Relaxed structures from a DFT study of these cases:
- an S vacancy with added 2 F near the interface of amorphous SiO2 on monolayer MoS2
- an S vacancy near the interface of amorphous SiO2 on monolayer MoS2

They can include metastable forms and reference structures, such as a clean host or a free molecule. Learned potentials proposed many of the starting structures, and made any amorphous part.

A periodic cell (FH8Mo16O86S32Si41, charge +1), relaxed in r2SCAN+rVV10:
184
Lattice="12.6898 0 0 0 10.9897 0 0 0 22.2049" pbc="T T T"
S 2.667 2.55 1.448
S 5.836 2.512 1.496
S 8.999 2.518 1.52
S 12.162 2.513 1.475
S 1.09 5.301 1.476
S 4.227 5.3 1.49
S 7.406 5.275 1.521
S 10.58 5.278 1.501
S 2.668 8.023 1.498
S 5.826 8.038 1.524
S 8.995 8.042 1.534
S 12.154 8.007 1.502
S 1.045 10.79 1.51
S 4.277 10.795 1.48
S 7.415 10.77 1.533
S 10.556 10.77 1.513
Mo 4.231 1.626 3.015
Mo 1.079 1.66 3.006
Mo 2.657 4.366 3.015
Mo 12.193 4.356 3.032
Mo 2.681 9.876 3.031
Mo 7.411 1.613 3.084
Mo 10.597 1.612 3.074
Mo 5.801 4.351 3.054
Mo 9.002 4.352 3.068
Mo 1.071 7.12 3.057
Mo 4.236 7.114 3.075
Mo 7.41 7.111 3.076
Mo 10.585 7.103 3.072
Mo 12.141 9.839 3.052
Mo 5.819 9.874 3.086
Mo 8.992 9.857 3.098
F 2.647 2.55 4.25
S 5.779 2.525 4.611
S 9.009 2.529 4.634
S 12.23 2.539 4.588
S 1.091 5.261 4.593
S 4.21 5.252 4.607
S 7.398 5.261 4.62
S 10.604 5.261 4.609
S 5.823 8.029 4.635
S 8.995 8.008 4.642
S 12.171 8.023 4.624
S 2.654 8.059 4.613
S 1.067 10.795 4.556
S 4.211 10.832 4.603
S 10.592 10.767 4.631
S 7.405 10.779 4.654
S 1.131 10.798 6.483
O 10.914 1.614 7.134
H 11.249 0.711 7.168
H 4.522 8.543 7.348
O 4.513 9.503 7.394
O 9.513 9.135 7.644
O 10.868 4.134 7.706
H 10.069 8.336 7.672
O 11.014 6.811 7.843
H 11.936 7.075 7.758
O 0.526 2.886 7.93
O 7.082 9.975 7.995
Si 11.583 2.737 8.082
Si 5.542 10.177 8.459
O 5.122 0.741 8.571
Si 10.756 5.425 8.687
Si 8.299 9.168 8.709
O 3.005 2.283 8.836
O 7.832 7.675 9.138
Si 1.457 2.468 9.209
O 9.246 5.477 9.235
O 5.441 3.182 9.439
Si 4.46 1.907 9.466
O 6.53 5.472 9.498
O 0.833 1.04 9.743
O 11.317 2.394 9.66
O 11.932 5.28 9.781
Si 7.923 6.227 9.819
O 5.457 9.467 9.902
O 8.697 9.912 10.081
Si 5.46 4.554 10.29
O 3.963 5.155 10.268
O 1.233 3.584 10.379
O 11.128 10.867 10.403
Si 12.061 1.194 10.468
O 1.592 6.176 10.45
O 3.711 7.683 10.646
Si 0.517 4.995 10.73
O 4.316 1.55 11.036
Si 3.091 6.264 11.045
Si 9.625 10.794 11.027
O 9.024 1.319 11.122
Si 4.468 9.014 11.081
O 3.35 10.155 11.339
O 8.024 6.17 11.434
O 5.797 4.42 11.875
O 12.37 1.578 12.011
O 10.477 6.051 12.011
Si 3.66 0.554 12.122
O 9.041 3.746 12.184
O 0.118 5.103 12.309
O 6.895 2.194 12.422
Si 8.52 2.219 12.373
Si 9.056 5.368 12.381
O 5.384 8.808 12.404
O 0.647 10.171 12.517
O 9.657 10.172 12.531
O 2.293 1.224 12.651
O 3.07 6.062 12.661
O 12.43 7.71 12.764
Si 0.765 0.761 12.894
Si 11.8 6.23 12.923
Si 5.983 3.359 13.075
O 4.709 0.173 13.303
Si 0.608 8.868 13.471
O 7.24 10.408 13.524
Si 5.715 9.91 13.556
O 9.001 1.413 13.717
O 4.572 2.866 13.71
O 2.129 8.318 13.688
Si 8.793 10.779 13.779
O 8.788 5.675 13.934
Si 2.706 6.838 14.037
O 6.808 3.961 14.345
O 0.394 0.974 14.443
O 11.331 6.083 14.47
O 1.526 6.107 14.905
O 4.065 6.94 14.927
O 12.676 9.377 14.897
O 5.461 9.218 14.984
Si 9.826 6.118 15.086
Si 3.984 2.93 15.226
O 9.301 10.16 15.168
O 2.763 3.954 15.26
O 9.25 7.549 15.566
Si 0.196 10.834 15.586
O 3.462 1.485 15.721
Si 6.7 3.733 15.946
Si 4.747 8.067 15.861
Si 1.729 4.93 16.006
O 5.129 3.471 16.251
O 9.846 5.062 16.31
Si 9.185 8.994 16.276
O 7.548 2.424 16.422
O 11.663 0.332 16.482
O 0.439 4.042 16.482
O 1.533 10.808 16.493
O 3.591 8.783 16.743
O 7.287 4.984 16.807
O 5.863 7.499 16.914
Si 2.592 0.94 16.969
O 7.804 9.241 17.117
O 10.471 9.017 17.246
O 2.343 5.577 17.373
Si 8.768 4.988 17.513
O 9.531 1.19 17.655
O 1.826 2.157 17.708
Si 11.099 0.924 17.866
Si 8.288 2.184 17.857
Si 0.541 3.149 17.858
O 3.574 0.191 18.011
Si 6.611 8.511 17.963
Si 3.791 9.579 18.14
O 11.91 2.29 18.213
O 8.875 3.619 18.368
O 9.082 6.244 18.456
O 5.381 9.434 18.55
O 12.618 8.581 18.748
Si 11.103 9.171 18.72
H 6.659 0.924 18.768
O 7.254 1.649 18.981
Si 2.032 5.351 18.963
O 11.24 10.774 19.03
O 0.89 4.183 19.061
O 2.649 9.007 19.138
O 7.347 7.918 19.281
H 3.952 4.287 19.361
Si 8.826 7.32 19.631
Si 1.273 8.284 19.627
O 1.481 6.689 19.665
O 10.047 8.401 19.705
O 3.387 4.954 19.759
O 8.798 6.619 21.089
H 8.123 5.95 21.235
O 0.995 8.778 21.154
H 1.059 9.724 21.312

A periodic cell (FH8Mo16O86S32Si41, charge +2, net moment 1 μB), relaxed in r2SCAN+rVV10:
184
Lattice="12.6898 0 0 0 10.9897 0 0 0 22.2049" pbc="T T T"
S 2.578 2.687 1.532
S 8.909 2.686 1.546
S 12.08 2.681 1.523
S 4.172 5.445 1.545
S 10.478 5.442 1.526
S 2.589 8.203 1.548
S 8.909 8.189 1.546
S 12.071 8.2 1.536
S 0.986 10.94 1.55
S 4.158 10.937 1.546
S 10.493 10.931 1.535
S 5.741 2.692 1.554
S 7.319 5.427 1.554
S 0.989 5.451 1.573
S 5.736 8.187 1.552
S 7.32 10.933 1.551
Mo 0.983 1.79 3.092
Mo 4.153 1.775 3.101
Mo 7.329 1.771 3.106
Mo 10.5 1.767 3.094
Mo 2.62 4.497 3.1
Mo 5.742 4.521 3.112
Mo 8.909 4.519 3.099
Mo 12.032 4.502 3.082
Mo 0.982 7.341 3.095
Mo 4.154 7.273 3.112
Mo 7.33 7.265 3.095
Mo 10.495 7.268 3.092
Mo 2.579 10.029 3.107
Mo 5.737 10.021 3.108
Mo 8.908 10.014 3.098
Mo 12.075 10.025 3.095
S 0.975 5.446 4.454
S 12.079 2.687 4.635
S 8.91 8.178 4.645
S 10.49 10.929 4.639
S 2.572 2.677 4.665
S 5.743 2.684 4.662
S 8.919 2.684 4.655
S 4.171 5.44 4.672
S 7.332 5.435 4.659
S 10.48 5.441 4.652
S 2.578 8.213 4.67
S 5.75 8.185 4.653
S 12.066 8.208 4.659
S 4.158 10.946 4.659
S 7.328 10.93 4.657
S 0.976 10.951 4.651
F 0.966 5.447 6.044
O 11.073 1.451 7.101
O 4.509 9.451 7.371
H 10.701 0.669 7.524
H 4.3 8.526 7.529
O 9.553 9.096 7.637
O 10.944 4.04 7.66
H 10.121 8.306 7.683
O 0.589 2.78 7.904
O 11.087 6.72 7.87
H 11.981 7.052 8.009
O 7.091 9.854 7.951
Si 11.647 2.635 8.059
Si 5.562 10.089 8.449
O 5.198 0.665 8.588
Si 10.798 5.311 8.678
Si 8.318 9.081 8.696
O 3.046 2.162 8.825
O 7.918 7.569 9.103
Si 1.499 2.354 9.205
O 9.274 5.341 9.19
O 5.466 3.118 9.423
Si 4.507 1.829 9.474
O 6.565 5.398 9.484
O 11.336 2.281 9.618
O 0.853 0.935 9.725
O 11.959 5.146 9.781
Si 7.974 6.121 9.799
O 5.468 9.332 9.861
O 8.684 9.855 10.054
Si 5.492 4.486 10.286
O 4 5.098 10.254
Si 12.081 1.085 10.447
O 1.265 3.471 10.369
O 1.612 6.065 10.435
O 11.125 10.773 10.366
O 3.688 7.621 10.646
Si 0.549 4.88 10.735
O 4.36 1.493 11.045
Si 3.106 6.183 11.043
Si 9.628 10.714 11.016
O 9.044 1.243 11.11
Si 4.479 8.935 11.071
O 3.389 10.105 11.302
O 8.085 6.078 11.409
O 5.828 4.349 11.868
O 12.38 1.476 11.986
O 10.527 5.964 12.005
Si 3.687 0.489 12.117
O 9.086 3.662 12.179
O 0.154 4.998 12.312
O 6.925 2.127 12.425
Si 8.549 2.142 12.371
Si 9.106 5.283 12.377
O 5.405 8.739 12.385
O 0.679 10.082 12.503
O 9.662 10.082 12.511
O 2.309 1.152 12.625
O 3.089 5.977 12.654
O 12.483 7.614 12.758
Si 0.785 0.674 12.877
Si 11.845 6.138 12.927
Si 6.013 3.294 13.078
O 4.721 0.093 13.304
Si 0.647 8.783 13.465
O 7.256 10.333 13.517
Si 5.732 9.832 13.55
O 9.034 1.326 13.705
O 4.602 2.8 13.714
O 2.171 8.241 13.682
Si 8.812 10.694 13.77
O 8.83 5.596 13.927
Si 2.735 6.757 14.033
O 6.839 3.901 14.344
O 0.413 0.893 14.424
O 11.367 6.001 14.47
O 1.55 6.033 14.9
O 4.095 6.849 14.922
O 0.02 9.296 14.886
O 5.481 9.13 14.972
Si 9.861 6.04 15.087
Si 4.018 2.865 15.234
O 9.329 10.075 15.153
O 2.801 3.893 15.277
O 9.278 7.468 15.566
Si 0.226 10.756 15.573
O 3.496 1.419 15.726
Si 6.736 3.667 15.946
Si 4.772 7.981 15.854
Si 1.753 4.864 16.01
O 5.167 3.403 16.256
O 9.883 4.994 16.32
Si 9.209 8.915 16.267
O 7.586 2.354 16.413
O 11.694 0.25 16.476
O 0.469 3.969 16.484
O 1.565 10.737 16.475
O 3.614 8.698 16.736
O 7.325 4.912 16.815
O 5.89 7.419 16.908
Si 2.62 0.866 16.965
O 7.827 9.166 17.105
O 10.49 8.939 17.246
O 2.351 5.526 17.379
Si 8.805 4.908 17.522
O 9.562 1.107 17.649
O 1.853 2.079 17.711
Si 8.32 2.104 17.847
Si 11.131 0.848 17.856
Si 0.57 3.073 17.857
O 3.593 0.105 18.009
Si 6.635 8.437 17.952
Si 3.813 9.494 18.132
O 11.938 2.214 18.21
O 8.911 3.533 18.369
O 9.119 6.146 18.494
O 5.402 9.351 18.547
H 6.659 0.871 18.728
Si 11.129 9.098 18.713
O 12.642 8.501 18.751
O 7.282 1.564 18.967
Si 2.051 5.28 18.966
O 11.276 10.699 19.027
O 0.915 4.107 19.064
O 2.675 8.915 19.135
H 4.002 4.263 19.306
O 7.38 7.849 19.271
Si 8.856 7.258 19.631
Si 1.297 8.202 19.626
O 1.502 6.608 19.701
O 10.077 8.336 19.713
O 3.414 4.879 19.752
O 8.803 6.583 21.115
H 8.202 5.835 21.179
O 1.015 8.725 21.155
H 0.913 9.678 21.228

A periodic cell (FH8Mo16O86S32Si41, charge +2, net moment 1 μB), relaxed in r2SCAN+rVV10:
184
Lattice="12.6898 0 0 0 10.9897 0 0 0 22.2049" pbc="T T T"
S 2.642 2.716 1.534
S 5.837 2.71 1.498
S 8.987 2.696 1.506
S 12.143 2.706 1.49
S 7.394 5.443 1.526
S 10.567 5.45 1.506
S 1.049 5.479 1.489
S 4.24 5.477 1.502
S 2.651 8.204 1.518
S 5.817 8.204 1.509
S 8.984 8.203 1.514
S 12.147 8.196 1.512
S 1.051 10.936 1.5
S 4.236 10.932 1.492
S 7.397 10.945 1.514
S 10.569 10.94 1.506
Mo 4.282 1.763 3.047
Mo 12.162 4.54 3.049
Mo 1.005 1.767 3.055
Mo 7.408 1.789 3.067
Mo 10.569 1.785 3.061
Mo 5.807 4.534 3.069
Mo 8.99 4.524 3.064
Mo 2.641 4.607 3.055
Mo 1.048 7.297 3.06
Mo 4.239 7.296 3.073
Mo 7.403 7.284 3.061
Mo 10.564 7.28 3.063
Mo 2.645 10.041 3.062
Mo 5.812 10.03 3.068
Mo 8.985 10.024 3.066
Mo 12.156 10.022 3.06
S 2.65 2.711 4.413
S 5.831 2.703 4.625
S 8.994 2.696 4.623
S 12.142 2.717 4.603
S 7.403 5.447 4.616
S 10.576 5.445 4.61
S 1.039 5.474 4.619
S 4.236 5.473 4.63
S 2.639 8.215 4.62
S 5.827 8.205 4.623
S 8.983 8.192 4.615
S 12.15 8.199 4.62
S 1.045 10.937 4.621
S 4.234 10.946 4.62
S 7.402 10.944 4.622
S 10.568 10.937 4.604
F 2.688 2.708 5.993
O 11.06 1.485 7.089
O 4.486 9.501 7.336
H 10.675 0.701 7.496
H 4.268 8.574 7.47
O 9.517 9.114 7.65
O 10.912 4.061 7.679
H 10.089 8.327 7.7
O 0.559 2.808 7.937
O 11.056 6.742 7.905
H 11.956 7.062 8.024
O 7.059 9.878 7.963
Si 11.617 2.657 8.072
Si 5.525 10.11 8.445
O 5.164 0.684 8.609
Si 10.764 5.328 8.702
Si 8.282 9.099 8.709
O 3.011 2.179 8.862
O 7.88 7.587 9.114
Si 1.463 2.369 9.238
O 9.238 5.359 9.207
O 5.433 3.138 9.444
Si 4.477 1.847 9.5
O 6.528 5.418 9.505
O 11.294 2.283 9.624
O 0.817 0.945 9.742
O 11.918 5.149 9.81
Si 7.938 6.141 9.814
O 5.406 9.325 9.838
O 8.644 9.868 10.072
Si 5.458 4.505 10.308
O 3.964 5.113 10.28
O 1.225 3.477 10.408
O 11.089 10.779 10.378
Si 12.042 1.093 10.458
O 1.572 6.072 10.46
O 3.636 7.635 10.678
Si 0.508 4.888 10.765
Si 9.592 10.726 11.03
O 9.013 1.258 11.124
O 4.34 1.511 11.071
Si 3.065 6.194 11.069
Si 4.44 8.951 11.072
O 3.358 10.127 11.309
O 8.051 6.1 11.424
O 5.797 4.366 11.89
O 12.34 1.483 11.999
O 10.492 5.987 12.024
Si 3.655 0.504 12.135
O 9.055 3.681 12.19
O 0.115 5.01 12.341
O 6.896 2.144 12.441
Si 8.52 2.16 12.384
Si 9.072 5.302 12.391
O 5.386 8.767 12.373
O 0.652 10.095 12.52
O 9.632 10.097 12.525
O 2.275 1.17 12.633
O 3.049 5.984 12.68
O 12.454 7.629 12.781
Si 0.752 0.688 12.889
Si 11.809 6.156 12.949
Si 5.982 3.308 13.097
O 4.681 0.1 13.325
Si 0.619 8.798 13.486
O 7.225 10.362 13.521
Si 5.707 9.847 13.552
O 9.008 1.345 13.718
O 4.57 2.813 13.732
O 2.143 8.255 13.704
Si 8.781 10.714 13.781
O 8.793 5.611 13.941
Si 2.702 6.77 14.057
O 0.386 0.91 14.437
O 6.807 3.91 14.366
O 11.33 6.021 14.492
O 1.519 6.053 14.931
O 4.067 6.859 14.94
O 12.68 9.315 14.905
O 5.472 9.126 14.967
Si 9.822 6.054 15.102
O 9.293 10.091 15.165
Si 3.985 2.878 15.252
O 2.773 3.913 15.298
O 9.239 7.482 15.583
Si 0.192 10.777 15.588
O 3.455 1.434 15.741
Si 4.752 7.995 15.861
Si 6.703 3.675 15.967
Si 1.726 4.88 16.037
O 5.135 3.407 16.277
O 9.844 5.004 16.332
Si 9.176 8.932 16.279
O 7.557 2.365 16.436
O 11.655 0.275 16.483
O 0.441 3.986 16.509
O 1.523 10.759 16.503
O 3.598 8.73 16.732
O 7.288 4.922 16.836
O 5.864 7.436 16.924
Si 2.585 0.885 16.986
O 7.799 9.185 17.124
O 10.463 8.956 17.252
O 2.326 5.537 17.409
Si 8.77 4.921 17.536
O 9.531 1.12 17.68
O 1.827 2.099 17.738
Si 11.102 0.864 17.871
Si 8.289 2.119 17.872
Si 0.54 3.09 17.881
O 3.563 0.124 18.026
Si 6.607 8.454 17.969
Si 3.789 9.512 18.136
O 11.909 2.228 18.23
O 8.88 3.551 18.39
O 9.088 6.165 18.501
O 5.375 9.369 18.561
Si 11.105 9.11 18.718
H 6.628 0.89 18.754
O 12.615 8.506 18.754
O 7.25 1.583 18.993
Si 2.021 5.293 18.995
O 11.259 10.709 19.036
O 0.881 4.123 19.091
O 2.65 8.919 19.129
H 3.967 4.269 19.343
O 7.352 7.866 19.288
Si 8.83 7.274 19.64
Si 1.271 8.217 19.63
O 1.475 6.623 19.727
O 10.05 8.353 19.72
O 3.379 4.886 19.786
O 8.787 6.591 21.12
H 8.211 5.823 21.175
O 0.994 8.764 21.151
H 0.879 9.717 21.205

A periodic cell (FH8Mo16O86S32Si41, charge +3), relaxed in r2SCAN+rVV10:
184
Lattice="12.6898 0 0 0 10.9897 0 0 0 22.2049" pbc="T T T"
S 3.339 2.378 1.494
S 6.53 2.356 1.489
S 9.711 2.364 1.544
S 1.782 5.147 1.531
S 4.917 5.139 1.503
S 8.119 5.112 1.534
S 3.351 7.888 1.526
S 6.533 7.872 1.516
S 9.711 7.869 1.54
S 4.966 10.633 1.49
S 8.128 10.608 1.525
S 1.747 10.655 1.546
S 0.179 2.36 1.608
S 11.314 5.129 1.556
S 0.181 7.875 1.572
S 11.289 10.616 1.559
Mo 4.945 1.467 3.026
Mo 11.251 1.426 3.148
Mo 1.813 1.467 3.101
Mo 8.098 1.456 3.081
Mo 0.225 4.238 3.135
Mo 3.361 4.209 3.053
Mo 6.504 4.193 3.06
Mo 9.704 4.202 3.095
Mo 1.784 6.971 3.113
Mo 4.945 6.963 3.081
Mo 8.109 6.953 3.082
Mo 11.285 6.961 3.118
Mo 0.188 9.712 3.124
Mo 3.372 9.738 3.069
Mo 6.529 9.707 3.079
Mo 9.695 9.689 3.107
F 3.388 2.382 4.291
S 6.48 2.369 4.616
S 9.639 2.388 4.645
S 4.929 5.105 4.621
S 8.088 5.112 4.634
S 3.383 7.907 4.638
S 6.526 7.876 4.642
S 4.95 10.672 4.611
S 0.177 2.377 4.651
S 1.834 5.129 4.658
S 11.279 5.139 4.662
S 0.19 7.875 4.68
S 9.676 7.86 4.657
S 1.819 10.62 4.66
S 8.099 10.617 4.651
S 11.266 10.58 4.683
S 1.012 1.805 6.453
O 10.694 1.399 7.217
O 4.19 9.6 7.379
H 4.001 8.662 7.476
H 10.436 0.535 7.571
H 11.631 7.004 7.614
H 9.828 8.467 7.612
O 9.307 9.286 7.646
O 10.632 4.049 7.673
O 10.709 6.738 7.696
O 0.286 2.71 7.796
O 6.806 9.96 7.917
Si 11.179 2.623 8.118
Si 5.284 10.197 8.433
O 4.939 0.784 8.581
Si 10.47 5.406 8.62
Si 8.041 9.214 8.675
O 2.766 2.243 8.839
O 7.688 7.687 9.061
O 8.962 5.419 9.153
Si 1.27 2.413 9.328
O 5.178 3.26 9.405
Si 4.279 1.94 9.482
O 6.254 5.552 9.475
O 11.121 2.411 9.694
O 11.666 5.31 9.691
O 0.57 1.022 9.755
Si 7.682 6.245 9.774
O 5.21 9.445 9.847
O 8.378 9.999 10.037
O 0.913 3.641 10.257
Si 5.2 4.625 10.288
O 3.693 5.203 10.262
O 1.334 6.213 10.398
O 10.832 10.887 10.364
Si 11.803 1.161 10.526
O 3.429 7.74 10.643
Si 0.23 5.079 10.685
O 4.1 1.622 11.044
Si 2.823 6.316 11.045
Si 9.319 10.837 11.016
O 8.784 1.384 11.093
Si 4.224 9.055 11.063
O 3.137 10.235 11.282
O 7.809 6.205 11.378
O 5.548 4.476 11.862
O 12.13 1.592 12.03
O 10.245 6.113 11.977
Si 3.434 0.605 12.121
O 8.821 3.799 12.153
O 12.541 5.136 12.254
O 6.654 2.264 12.402
Si 8.277 2.283 12.362
Si 8.827 5.422 12.361
O 5.153 8.867 12.37
O 0.42 10.207 12.517
O 9.378 10.21 12.503
O 2.047 1.286 12.586
O 2.781 6.104 12.649
O 12.215 7.744 12.763
Si 0.548 0.786 12.922
Si 11.556 6.278 12.915
Si 5.738 3.419 13.079
O 4.45 0.206 13.311
Si 0.381 8.905 13.487
Si 5.477 9.95 13.549
O 6.987 10.485 13.5
O 8.772 1.464 13.687
O 4.325 2.92 13.706
O 1.906 8.369 13.689
Si 8.541 10.833 13.773
O 8.549 5.734 13.906
Si 2.463 6.881 14.046
O 6.571 4.015 14.339
O 11.086 6.107 14.449
O 0.201 1.015 14.461
O 1.278 6.164 14.914
O 3.836 6.97 14.909
O 12.445 9.428 14.9
O 5.25 9.23 14.957
Si 9.58 6.165 15.076
O 9.063 10.211 15.147
Si 3.743 2.987 15.234
O 2.55 4.044 15.28
O 9.023 7.605 15.54
Si 12.653 10.879 15.611
O 3.187 1.547 15.708
Si 4.522 8.097 15.848
Si 6.472 3.777 15.946
Si 1.495 4.998 16.031
O 4.905 3.495 16.251
O 9.598 5.116 16.301
Si 8.95 9.044 16.26
O 7.335 2.472 16.407
O 11.414 0.397 16.468
O 0.215 4.096 16.496
O 1.286 10.858 16.53
O 3.367 8.844 16.703
O 7.048 5.03 16.808
O 5.631 7.536 16.907
Si 2.351 1 16.982
O 7.566 9.287 17.091
O 10.236 9.072 17.229
O 2.089 5.665 17.398
Si 8.529 5.034 17.515
O 9.296 1.232 17.674
O 1.597 2.216 17.734
Si 10.867 0.982 17.866
Si 8.052 2.231 17.855
Si 0.31 3.207 17.876
Si 6.378 8.561 17.947
O 3.353 0.244 17.998
Si 3.564 9.629 18.108
O 11.678 2.344 18.22
O 8.641 3.665 18.368
O 8.849 6.281 18.472
O 5.149 9.482 18.529
H 6.383 1.004 18.732
O 12.386 8.621 18.724
Si 10.875 9.223 18.699
O 7.001 1.703 18.966
Si 1.786 5.421 18.989
O 11.031 10.821 19.021
O 0.648 4.248 19.079
O 2.424 9.037 19.094
H 3.728 4.39 19.345
O 7.122 7.984 19.267
Si 8.597 7.388 19.618
Si 1.043 8.347 19.605
O 1.243 6.753 19.723
O 9.819 8.465 19.695
O 3.143 5.015 19.78
H 8.024 5.906 21.137
O 8.552 6.708 21.098
O 0.774 8.939 21.112
H 0.631 9.891 21.119

A periodic cell (FH8Mo16O86S32Si41, charge +3), relaxed in r2SCAN+rVV10:
184
Lattice="12.6898 0 0 0 10.9897 0 0 0 22.2049" pbc="T T T"
S 10.353 0.089 1.548
S 8.765 8.311 1.54
S 11.942 8.311 1.548
S 0.853 0.101 1.604
S 4.001 0.106 1.61
S 7.171 0.097 1.566
S 5.564 2.819 1.629
S 8.764 2.815 1.581
S 11.974 2.819 1.603
S 7.153 5.536 1.591
S 10.373 5.544 1.575
S 0.897 5.573 1.625
S 3.963 5.57 1.641
S 2.437 8.346 1.599
S 5.591 8.323 1.554
S 2.429 2.862 1.805
Mo 7.184 1.909 3.149
Mo 10.355 1.905 3.131
Mo 8.771 4.643 3.125
Mo 11.96 4.659 3.149
Mo 0.827 7.445 3.131
Mo 4.027 7.443 3.149
Mo 7.188 7.397 3.096
Mo 10.343 7.394 3.095
Mo 5.607 10.142 3.121
Mo 8.764 10.145 3.093
Mo 11.919 10.134 3.101
Mo 0.795 1.879 3.229
Mo 4.052 1.875 3.244
Mo 5.572 4.653 3.177
Mo 2.425 10.158 3.159
Mo 2.422 4.735 3.273
S 10.332 0.054 4.644
S 8.765 8.313 4.638
S 7.203 0.06 4.673
S 5.629 2.828 4.748
S 8.781 2.818 4.688
S 11.909 2.842 4.701
S 7.198 5.582 4.678
S 10.346 5.579 4.669
S 0.777 5.678 4.71
S 4.062 5.676 4.725
S 2.422 8.341 4.705
S 5.643 8.327 4.671
S 11.9 8.326 4.665
S 0.759 10.977 4.721
S 4.076 10.978 4.733
S 2.411 2.159 5.034
F 2.421 3.764 5.499
O 11.137 1.432 7.084
O 4.518 9.404 7.382
H 10.752 0.665 7.525
O 11 4.028 7.64
H 10.151 8.245 7.647
H 4.199 8.535 7.647
O 9.564 9.02 7.565
O 0.648 2.759 7.872
O 11.164 6.705 7.868
O 7.112 9.796 7.899
Si 11.705 2.625 8.045
H 12.027 7.07 8.094
Si 5.598 10.054 8.435
O 5.25 0.637 8.548
Si 10.857 5.294 8.672
Si 8.347 9.039 8.653
O 3.099 2.135 8.783
O 7.957 7.541 9.105
Si 1.556 2.329 9.183
O 9.33 5.324 9.173
Si 4.558 1.797 9.445
O 5.518 3.085 9.396
O 6.624 5.359 9.47
O 11.394 2.263 9.597
O 0.905 0.91 9.692
O 12.014 5.115 9.772
Si 8.026 6.09 9.795
O 5.522 9.321 9.857
O 8.74 9.856 9.976
O 4.055 5.063 10.235
O 1.323 3.443 10.344
Si 5.545 4.45 10.267
O 11.174 10.754 10.33
Si 12.136 1.06 10.424
O 1.669 6.037 10.417
O 3.751 7.588 10.608
Si 0.608 4.852 10.725
O 4.401 1.455 11.011
Si 3.165 6.155 11.022
Si 9.672 10.691 10.97
O 9.088 1.219 11.078
Si 4.529 8.903 11.06
O 3.432 10.068 11.286
O 8.141 6.04 11.404
O 5.883 4.304 11.847
O 12.434 1.446 11.962
O 10.585 5.924 11.999
Si 3.732 0.455 12.094
O 9.139 3.626 12.166
O 0.215 4.964 12.3
O 6.978 2.092 12.425
Si 8.603 2.108 12.35
Si 9.163 5.246 12.372
O 5.446 8.702 12.377
O 9.691 10.04 12.457
O 0.726 10.051 12.483
O 2.358 1.122 12.605
O 3.153 5.955 12.633
O 12.536 7.579 12.745
Si 0.834 0.642 12.858
Si 11.904 6.102 12.92
Si 6.062 3.264 13.069
O 4.774 0.069 13.276
Si 0.699 8.751 13.447
Si 5.774 9.8 13.538
O 7.301 10.291 13.502
O 9.088 1.277 13.676
O 4.652 2.773 13.705
O 2.226 8.213 13.66
Si 8.861 10.643 13.734
O 8.893 5.548 13.926
Si 2.79 6.73 14.014
O 6.889 3.878 14.331
O 0.459 0.862 14.404
O 11.427 5.963 14.465
O 1.604 6.001 14.876
O 4.146 6.82 14.908
O 0.074 9.263 14.868
O 5.51 9.114 14.963
Si 9.924 5.999 15.085
O 9.395 10.023 15.111
Si 4.071 2.837 15.226
O 2.853 3.863 15.276
O 9.332 7.425 15.562
Si 0.282 10.723 15.553
O 3.56 1.39 15.725
Si 4.815 7.953 15.844
Si 6.79 3.647 15.934
Si 1.802 4.841 15.996
O 5.221 3.384 16.246
Si 9.26 8.882 16.242
O 9.946 4.964 16.329
O 7.63 2.323 16.394
O 1.624 10.707 16.45
O 11.754 0.211 16.464
O 0.519 3.942 16.468
O 3.658 8.657 16.736
O 7.387 4.884 16.807
O 5.944 7.394 16.888
Si 2.671 0.835 16.956
O 7.877 9.146 17.074
O 10.536 8.911 17.23
O 2.391 5.51 17.366
Si 8.862 4.871 17.524
O 9.614 1.07 17.615
O 1.898 2.047 17.696
Si 11.184 0.819 17.836
Si 8.371 2.062 17.824
Si 0.618 3.045 17.84
Si 6.689 8.415 17.927
O 3.635 0.071 18.006
Si 3.863 9.46 18.126
O 11.983 2.187 18.193
O 8.956 3.488 18.36
O 9.172 6.092 18.522
O 5.457 9.325 18.53
H 6.715 0.81 18.691
O 0.005 8.485 18.734
Si 11.177 9.072 18.694
O 7.332 1.506 18.938
O 0.962 4.079 19.049
Si 2.095 5.256 18.952
O 11.318 10.673 19.014
O 2.731 8.88 19.14
O 7.44 7.831 19.244
H 4.061 4.265 19.277
Si 8.906 7.235 19.624
Si 1.344 8.174 19.614
O 3.459 4.856 19.737
O 1.543 6.58 19.698
O 10.134 8.306 19.703
O 8.828 6.589 21.127
O 1.036 8.707 21.143
H 8.256 5.817 21.166
H 0.805 9.641 21.167
